Relaxed surfaces of CdTi3N2 (P63/mmc)

Miller indices refer to the conventional cell with roughly a = 3.1 Å, c = 18.8 Å. A slab's termination, or an adsorbate's site, needn't be the most stable one. Unless it was free, the lattice is the bulk crystal's, which may come from another functional.

A (0001) slab with Cd beyond the crystal's formula (Cd3N4Ti6), relaxed in r2SCAN:
13
Lattice="3.0613 0 0 -1.5306 2.6511 0 0 0 33.4612" pbc="T T F"
Cd 0 0 7.372
Ti 1.531 0.884 9.776
N 0 1.767 10.785
Ti 0 0 12.04
N 1.531 0.884 13.284
Ti 0 1.767 14.295
Cd 0 0 16.731
Ti 0 1.767 19.166
N 1.531 0.884 20.177
Ti 0 0 21.421
N 0 1.767 22.677
Ti 1.531 0.884 23.685
Cd 0 0 26.089
